Relaxed crystal structures

ZnSc3Zr5N8 (R3m), no spin, relaxed in r2SCAN:
{"group": "R3m", "cell": {"a": 6.614, "c": 16.177}, "sites": [["Zn", "3a", 0, 0, 0.1318], ["Sc", "9b", 0.8074, 0.1926, 0.1719], ["Zr", "3a", 0, 0, 0.984], ["Zr", "3a", 0, 0, 0.5026], ["Zr", "9b", 0.5023, 0.4977, -0.0004], ["N", "3a", 0, 0, 0.2537], ["N", "3a", 0, 0, 0.7469], ["N", "9b", 0.1674, 0.8326, 0.0833], ["N", "9b", 0.8292, 0.1708, 0.9164]]}
